Relaxed point defects in AgIrS2O8 (C2/m)

Each is one defect in a periodic cell, named by the atoms that it adds and removes. Nearby atoms may have rearranged, and its site needn't be the most stable one. Unless it was free, the lattice is the bulk crystal's, which may come from another functional.

One interstitial O atom (Ag8Ir8O65S16, charge -2), loosely relaxed in r2SCAN:
97
Lattice="-7.6899 0 -7.1859 -8.2533 0 7.4673 -0.2817 10.3291 7.3266" pbc="T T T"
O -7.648 1.372 -4.997
O -9.901 0.012 -3.79
O -9.742 2.612 -3.165
O -7.944 6.657 -2.076
O -12.001 1.293 -1.966
O -4.225 1.289 -1.981
O -7.935 1.551 -2.027
S -12.874 0.068 -1.892
S -8.939 2.652 -1.918
O -8.183 3.964 -1.905
O -9.669 2.554 -0.687
O -5.578 4.94 -0.719
O -13.541 0.096 -0.627
Ag -7.919 0.044 0.12
Ag -4.003 2.587 0.057
Ag -11.979 2.605 0.204
Ag -7.944 5.339 0.248
Ag -7.835 10.253 0.253
O -6.892 7.494 0.621
O -6.342 2.741 0.939
O -10.254 0.322 1.04
O -10.454 5.283 0.979
O -14.297 2.545 1.123
O -6.225 9.334 1.762
S -6.939 8.027 2.048
O -3.781 3.906 2.111
S -2.946 5.174 2.06
O -3.899 6.324 2.124
O -3.953 1.146 2.216
O -7.695 1.254 2.203
S -6.981 2.595 2.217
S -10.909 0.029 2.284
O -11.783 3.842 2.318
S -11.022 5.164 2.289
O -7.891 6.371 2.277
S -14.978 2.544 2.388
O -8.023 3.634 2.433
O -12.018 1.012 2.532
O -12.04 6.266 2.487
O -8.256 8.64 2.668
O -6.04 7.478 3.179
O -2.133 5.214 3.294
O -6.087 2.604 3.392
O -10.065 0.077 3.5
O -10.135 5.195 3.452
O -14.118 2.539 3.591
Ir -4.088 7.758 3.602
Ir -4.065 2.615 3.678
Ir -8.066 0.014 3.799
Ir -8.117 5.192 3.826
Ir -12.096 2.554 3.898
Ir -12.127 7.737 3.94
Ir -8.164 10.292 3.851
Ir -16.068 5.191 3.951
O -2.042 7.784 3.991
O -6.033 0.013 4.093
O -10.079 2.57 4.232
O -6.107 5.073 4.155
O -6.163 10.232 4.235
O -14.058 5.128 4.288
O -10.143 7.683 4.327
O -4.188 4.075 5.141
O -4.194 9.22 5.08
O -4.467 6.499 5.222
S -1.245 7.79 5.222
O -8.216 1.451 5.26
O -12.137 4.103 5.261
S -5.205 5.186 5.296
O -8.209 6.663 5.269
S -5.226 10.278 5.349
O -12.245 9.193 5.392
S -9.236 2.551 5.453
O -8.473 3.828 5.51
S -13.194 5.149 5.486
O -12.487 6.487 5.532
S -9.244 7.734 5.487
O -8.507 9.064 5.456
O -1.969 7.685 6.453
O -5.79 5.087 6.61
O -9.943 2.338 6.687
O -5.771 10.107 6.672
O -9.839 7.604 6.782
Ag -4.206 7.727 7.392
Ag -8.146 5.194 7.454
Ag -12.912 7.985 7.558
O -2.59 10.305 8.238
O -10.492 5.172 8.284
O -6.558 7.818 8.285
S -7.255 7.751 9.535
O -11.779 8.984 9.509
O -4.138 9.035 9.537
S -3.291 10.29 9.484
O -8.151 3.787 9.64
O -8.062 6.474 9.552
O -8.219 8.901 9.64
O -6.44 7.775 10.765
O -8.693 9.074 12.718

One interstitial O atom (Ag8Ir8O65S16, charge -1, atomic moments summing to 0.9 μB), loosely relaxed in r2SCAN:
97
Lattice="-7.6899 0 -7.1859 -8.2533 0 7.4673 -0.2817 10.3291 7.3266" pbc="T T T"
O -7.728 1.432 -4.945
O -9.901 0.019 -3.822
Ir -7.901 0.02 -3.455
Ir -7.83 5.169 -3.481
O -9.786 2.616 -3.126
O -7.977 6.599 -1.987
S -12.877 0.006 -1.931
O -12.105 1.308 -1.919
O -4.201 1.303 -1.919
O -8.077 1.444 -1.927
S -8.998 2.638 -1.871
O -8.134 3.876 -1.903
O -5.57 5.063 -0.686
O -9.737 2.621 -0.647
Ag -3.984 2.576 0.104
Ag -12.037 2.537 0.22
Ag -7.778 5.427 0.251
O -6.644 7.77 0.784
O -2.351 0.048 0.88
O -6.366 2.764 0.947
O -10.191 0.254 1.05
O -10.438 5.192 1.006
O -14.352 2.514 1.122
O -5.999 9.861 1.733
S -6.636 8.606 1.979
O -3.786 3.891 2.129
S -2.976 5.174 2.107
O -7.616 1.152 2.176
S -6.998 2.533 2.213
O -3.96 6.308 2.212
S -10.858 0.015 2.297
O -4.004 1.126 2.253
O -11.851 3.792 2.323
S -11.056 5.084 2.288
O -8.003 6.146 2.278
S -15.004 2.563 2.402
O -8.067 8.892 2.431
O -11.924 1.045 2.513
O -8.133 3.472 2.459
O -12.039 6.214 2.47
O -6.047 7.864 3.161
O -2.149 5.201 3.328
O -6.123 2.609 3.402
O -10.035 0.032 3.524
O -10.193 5.075 3.492
O -14.134 2.533 3.593
Ir -4.083 7.789 3.646
Ir -4.11 2.606 3.701
Ir -8.178 5.048 3.77
Ir -12.113 2.528 3.931
Ir -12.093 7.72 3.876
O -6.159 5.124 4.065
O -10.082 7.693 4.133
O -2.066 7.713 4.066
O -10.106 2.508 4.285
O -14.071 5.111 4.314
O -6.19 10.322 4.324
O -4.247 4.121 5.099
O -8.199 6.616 5.118
O -4.203 9.247 5.108
O -8.178 1.45 5.239
O -4.577 6.532 5.232
O -12.209 4.026 5.345
S -5.288 5.2 5.252
S -9.226 7.688 5.337
S -1.254 7.764 5.288
O -12.149 9.218 5.29
O -8.473 9.003 5.391
S -5.224 10.305 5.412
S -9.225 2.518 5.469
O -8.496 3.825 5.509
S -13.194 5.151 5.496
O -12.41 6.446 5.463
O -5.924 5.059 6.534
O -1.957 7.702 6.535
O -9.889 7.511 6.596
O -13.863 10.229 6.632
O -9.87 2.3 6.736
O -5.745 10.116 6.741
Ag -4.238 7.701 7.39
Ag -8.176 10.253 7.445
Ag -8.245 0.165 7.468
Ag -8.215 5.212 7.459
Ag -12.524 7.787 7.506
O -10.546 5.233 8.317
O -6.581 7.762 8.297
O -11.761 8.969 9.538
O -4.114 9.021 9.486
S -3.31 10.306 9.464
O -8.136 3.831 9.636
O -8.087 6.446 9.591
S -7.259 7.705 9.559
O -8.221 8.857 9.666
O -6.426 7.725 10.775
Ir -8.319 10.3 11.125
O -6.288 10.29 11.356
O -8.688 9.033 12.73

O in place of one Ag atom (Ag7Ir8O65S16, charge -3), relaxed in r2SCAN:
96
Lattice="-7.6899 0 -7.1859 -8.2533 0 7.4673 -0.2817 10.3291 7.3266" pbc="T T T"
O -7.715 1.43 -4.913
Ir -7.883 -0.001 -3.431
O -5.808 0.001 -3.344
O -9.76 2.643 -3.1
S -5.009 0.011 -2.097
O -4.172 1.263 -2.114
O -8.006 3.81 -1.988
O -7.993 6.52 -2.045
O -12.039 1.254 -1.868
O -8.065 1.39 -1.917
S -8.931 2.622 -1.886
S -12.899 0.006 -1.776
O -5.681 5.053 -0.72
O -9.617 2.672 -0.626
O -1.977 0.006 -0.431
O -3.247 0.005 0.038
Ag -3.842 2.301 0.125
Ag -8.009 5.236 0.107
Ag -7.91 0.003 0.214
Ag -12.057 2.571 0.201
O -6.278 2.469 0.947
O -10.236 0.036 1.019
O -10.297 5.248 0.983
O -6.343 7.912 0.978
O -14.323 2.447 1.104
S -2.991 5.141 2.111
S -6.951 2.549 2.211
O -7.802 3.8 2.231
O -3.827 3.896 2.184
O -3.928 6.315 2.207
O -7.795 6.49 2.211
S -7.019 7.794 2.235
O -11.875 1.171 2.344
O -3.797 1.188 2.302
O -7.897 1.383 2.345
O -11.797 3.926 2.279
S -10.96 5.184 2.253
S -14.995 2.535 2.365
O -11.898 6.342 2.399
O -8.019 8.873 2.439
O -2.125 5.187 3.307
O -6.102 2.561 3.414
O -10.09 5.158 3.444
O -6.144 7.75 3.432
O -10.123 0.007 3.499
O -14.116 2.591 3.557
Ir -4.123 7.74 3.716
Ir -12.092 2.593 3.847
Ir -4.077 2.569 3.761
Ir -8.065 5.168 3.771
Ir -8.111 0.001 3.889
Ir -16.045 5.161 3.912
Ir -12.053 7.757 3.914
O -10.189 10.325 3.853
O -6.056 5.151 4.133
O -2.093 7.745 4.058
O -10.064 2.584 4.198
O -10.049 7.672 4.247
O -14.039 5.161 4.27
O -4.361 9.16 5.161
O -8.288 3.823 5.287
O -4.292 4.039 5.296
O -8.261 6.54 5.335
O -4.42 6.46 5.317
S -1.234 7.723 5.268
O -8.314 1.43 5.374
S -9.208 2.612 5.411
O -12.279 3.976 5.378
S -5.238 5.196 5.367
O -8.373 8.959 5.426
O -12.265 9.136 5.428
S -13.22 5.14 5.505
O -12.39 6.388 5.508
S -9.21 7.707 5.453
O -6.074 10.298 6.426
O -1.913 7.571 6.518
O -5.952 5.158 6.613
O -9.888 2.759 6.662
O -9.888 7.64 6.717
O -13.788 10.313 6.838
Ag -8.283 5.093 7.437
Ag -4.14 8.029 7.416
Ag -12.331 7.762 7.54
O -10.575 5.182 8.311
O -6.557 7.849 8.275
O -8.111 3.823 9.544
S -7.232 7.775 9.539
O -8.078 6.521 9.561
O -12.065 9.073 9.623
O -3.993 9.056 9.59
S -11.218 10.324 9.6
S -3.036 10.322 9.557
O -8.181 8.939 9.668
O -6.386 7.772 10.745
O -6.371 10.326 11.551
O -8.6 8.912 12.7

O in place of one Ag atom (Ag7Ir8O65S16, charge -2, atomic moments summing to 0.7 μB), relaxed in r2SCAN:
96
Lattice="-7.6899 0 -7.1859 -8.2533 0 7.4673 -0.2817 10.3291 7.3266" pbc="T T T"
O -7.741 1.449 -4.839
O -9.905 0.001 -3.651
Ir -7.886 0.004 -3.385
O -5.849 0.003 -3.052
O -9.819 2.607 -3.121
O -4.168 1.369 -1.965
O -8.05 3.789 -2.038
O -8.08 6.439 -2.026
O -12.094 1.259 -1.892
O -8.153 1.381 -1.882
S -8.997 2.627 -1.899
S -12.941 0.003 -1.842
S -5.036 0.113 -1.815
O -5.686 5.072 -0.732
O -5.798 0.264 -0.601
O -9.686 2.724 -0.645
Ag -3.967 2.556 0.101
Ag -8.003 5.238 0.132
Ag -8.042 0.014 0.212
Ag -12.057 2.526 0.215
O -6.37 2.611 0.941
O -10.319 0.105 1.047
O -10.338 5.261 1.001
O -6.405 7.931 1.007
O -14.295 2.365 1.165
O -3.847 6.22 1.883
S -2.967 5.056 1.97
O -3.87 3.833 2.138
S -7.019 2.601 2.215
O -7.832 6.495 2.245
S -10.993 0.001 2.316
O -3.914 1.153 2.258
O -7.918 1.39 2.304
O -7.921 3.811 2.294
O -11.802 3.892 2.299
S -10.997 5.169 2.272
S -7.046 7.803 2.282
O -11.947 1.162 2.443
S -14.982 2.52 2.411
O -11.971 6.311 2.41
O -8.06 8.881 2.492
O -2.162 5.15 3.222
O -6.155 2.593 3.408
O -10.136 0.008 3.521
O -10.138 5.195 3.47
O -6.18 7.783 3.464
O -14.134 2.561 3.626
Ir -4.133 2.565 3.723
Ir -8.117 5.19 3.8
Ir -4.141 7.735 3.751
Ir -12.114 2.606 3.899
Ir -12.112 7.749 3.892
O -2.099 7.714 4.02
O -6.104 5.16 4.13
O -10.085 2.6 4.151
O -14.081 5.154 4.261
O -10.105 7.71 4.255
O -8.244 1.488 5.215
O -4.306 3.997 5.21
S -1.236 7.702 5.204
O -8.402 3.874 5.342
S -5.254 5.159 5.343
O -4.438 6.412 5.337
O -8.296 6.57 5.321
S -9.224 2.602 5.358
O -12.249 4.065 5.351
O -12.269 9.158 5.37
S -13.252 5.18 5.482
O -12.468 6.467 5.483
S -9.264 7.717 5.465
O -8.433 8.975 5.462
O -4.4 9.303 5.584
O -1.895 7.687 6.479
O -9.912 2.563 6.609
O -5.936 5.05 6.606
O -9.939 7.622 6.725
O -13.871 10.278 6.748
O -1.889 10.296 6.833
Ag -8.21 5.14 7.444
Ag -4.184 7.753 7.422
O -0.782 10.327 7.355
Ag -12.398 7.838 7.552
O -10.447 4.865 8.237
O -6.61 7.801 8.256
O -8.06 3.823 9.533
S -7.282 7.749 9.521
O -4.051 9.018 9.524
S -3.18 10.311 9.502
O -8.142 6.511 9.557
O -8.217 8.928 9.632
O -12.094 9.082 9.657
O -6.434 7.749 10.726
Ir -8.404 5.138 11.074
Ir -8.394 10.323 11.14
O -6.37 10.319 11.45
O -8.525 8.838 12.559

O in place of one Ir atom (Ag8Ir7O65S16, charge -3), loosely relaxed in r2SCAN:
96
Lattice="-7.6899 0 -7.1859 -8.2533 0 7.4673 -0.2817 10.3291 7.3266" pbc="T T T"
O -7.671 1.714 -5.538
O -7.901 0.001 -3.541
O -5.986 0.005 -3.248
O -9.721 2.554 -3.003
O -4.171 1.221 -2.172
S -5.113 0.004 -2.117
O -8.076 6.656 -2.007
O -12.026 1.212 -1.855
O -8.16 4.067 -1.938
S -12.914 -0.001 -1.791
S -8.952 2.764 -1.735
O -7.974 1.742 -1.509
O -5.634 0.002 -0.77
O -5.65 5.076 -0.764
O -9.812 2.987 -0.59
Ag -8.009 0.001 -0.01
Ag -3.99 2.295 0.067
Ag -7.97 5.163 0.137
Ag -11.971 2.654 0.208
Ag -7.915 10.323 0.284
O -10.324 0.007 0.939
O -6.129 7.343 0.863
O -6.195 2.579 0.972
O -14.12 3.004 1.011
O -10.29 5.253 1.039
O -7.968 8.582 1.783
S -6.989 7.562 2.008
S -10.997 -0.001 2.206
O -7.74 1.27 2.23
S -6.905 2.527 2.214
S -14.97 2.756 2.16
S -2.994 5.131 2.156
O -7.779 6.258 2.212
O -3.913 6.317 2.193
O -11.9 1.2 2.279
O -3.801 1.206 2.316
O -7.87 3.671 2.283
O -3.851 3.9 2.265
O -11.866 3.997 2.319
S -10.966 5.198 2.297
O -11.844 6.414 2.417
O -6.221 7.778 3.277
O -10.129 0.002 3.402
O -6.087 2.546 3.442
O -14.192 2.559 3.424
O -2.155 5.197 3.369
O -10.124 5.133 3.508
O -9.982 10.323 3.553
Ir -4.204 7.758 3.657
Ir -8.111 -0.001 3.801
Ir -12.173 2.572 3.792
Ir -4.052 2.572 3.805
Ir -8.111 5.053 3.805
Ir -12.021 7.752 3.951
O -2.168 7.783 4.021
O -6.098 5.132 4.092
O -10.139 2.537 4.165
O -14.071 5.193 4.235
O -10.001 7.766 4.316
O -4.449 9.12 5.149
O -4.4 6.429 5.196
S -1.349 7.802 5.247
O -8.425 1.315 5.343
O -12.351 3.914 5.325
O -4.339 4.011 5.268
S -5.257 5.198 5.304
S -9.318 2.53 5.391
O -8.405 3.718 5.352
S -13.228 5.128 5.445
O -12.327 6.33 5.423
O -8.398 6.294 5.369
O -12.292 9.129 5.462
S -9.222 7.574 5.581
O -8.266 8.615 5.805
O -2.058 7.753 6.49
O -10.028 2.53 6.634
O -5.93 5.231 6.564
O -10.073 7.331 6.73
O -13.867 10.32 6.803
Ag -4.27 8.031 7.386
Ag -8.252 5.163 7.465
Ag -12.224 7.675 7.536
O -2.595 10.328 8.245
O -6.478 7.794 8.296
O -10.573 5.099 8.364
S -7.188 7.796 9.54
O -8.109 4.032 9.562
O -8.102 6.609 9.578
O -8.079 9.011 9.587
O -12.167 9.116 9.597
O -4.076 9.107 9.634
S -3.141 10.324 9.578
O -6.366 7.789 10.765
Ir -8.394 5.274 11.127
O -6.375 10.326 11.526
O -8.764 9.057 12.697

O in place of one S atom (Ag8Ir8O65S15, charge +1, atomic moments summing to 0.9 μB), loosely relaxed in r2SCAN:
96
Lattice="-7.6886 0 -7.1878 -8.2514 0 7.4686 -0.2814 10.327 7.3282" pbc="T T T"
O -7.385 1.268 -5.221
O -9.799 2.56 -3.19
O -7.833 1.548 -2.3
O -7.755 6.615 -2.166
O -11.912 1.119 -2.045
O -4.018 1.636 -2.003
S -8.899 2.574 -2.032
O -8.174 3.901 -1.98
S -12.913 0.012 -1.886
O -5.551 4.824 -0.826
O -9.497 2.344 -0.739
O -13.597 0.123 -0.631
Ag -5.28 2.297 -0.476
O -6.27 0.477 0
Ag -7.986 5.244 0.118
Ag -8.317 0.083 0.197
Ag -11.826 2.488 0.256
O -14.176 2.731 1.049
O -6.672 3.033 0.988
O -6.193 7.72 1.025
O -10.199 5.265 1.072
O -3.768 1.277 2.085
S -2.951 5.104 2.052
O -3.74 6.422 2.136
O -7.831 1.301 2.225
O -3.953 4.015 2.229
S -14.871 2.579 2.291
S -7.129 2.634 2.306
O -11.685 3.897 2.33
S -10.912 5.222 2.31
O -7.665 6.344 2.295
S -6.885 7.635 2.276
O -11.91 6.322 2.425
O -7.901 8.737 2.39
O -11.901 1.176 2.542
O -8.185 3.601 2.689
O -2.056 5.077 3.225
O -6.121 2.57 3.35
O -14.039 2.607 3.523
O -10.1 5.277 3.549
O -6.037 7.668 3.509
O -10.098 10.325 3.466
Ir -4.11 2.541 3.679
Ir -8.054 10.325 3.691
O -6.148 10.281 3.752
Ir -16.002 5.133 3.885
Ir -8.113 5.183 3.929
Ir -4.002 7.54 3.851
Ir -12.097 7.768 3.903
Ir -12.028 2.657 3.959
O -6.056 0.011 4.077
O -1.992 7.613 4.051
O -10.051 2.575 4.245
O -13.99 5.132 4.206
O -6.095 5.11 4.178
O -10.084 7.782 4.279
O -5.409 10.254 4.82
O -3.976 5.865 4.945
O -8.121 1.543 5.165
O -11.986 4.256 5.158
S -5.171 5.021 5.324
O -8.189 6.724 5.306
S -1.103 7.681 5.255
O -8.367 9.136 5.346
O -4.565 3.645 5.363
S -13.143 5.183 5.409
S -9.183 7.844 5.432
O -4.142 8.447 5.405
S -9.182 2.57 5.462
O -8.49 3.92 5.512
O -12.502 6.525 5.52
O -12.38 9.068 5.454
O -1.711 7.525 6.531
O -5.734 5.344 6.595
O -9.811 2.326 6.712
O -9.782 7.832 6.74
Ag -5.652 9.131 6.691
Ag -0.372 10.297 7.278
Ag -8.145 5.173 7.486
Ag -12.133 7.829 7.606
O -10.579 5.064 8.234
O -6.585 7.815 8.247
O -2.58 10.174 8.189
O -10.734 10.218 8.48
S -3.266 10.315 9.439
O -8.016 6.442 9.512
S -7.244 7.74 9.523
O -8.215 3.658 9.644
O -4.24 9.18 9.605
O -8.248 8.858 9.668
S -11.309 10.277 9.804
O -12.219 9.101 9.989
O -6.401 7.772 10.722
O -10.377 10.306 10.935
Ir -8.345 10.323 11.128
O -8.637 9.017 12.687
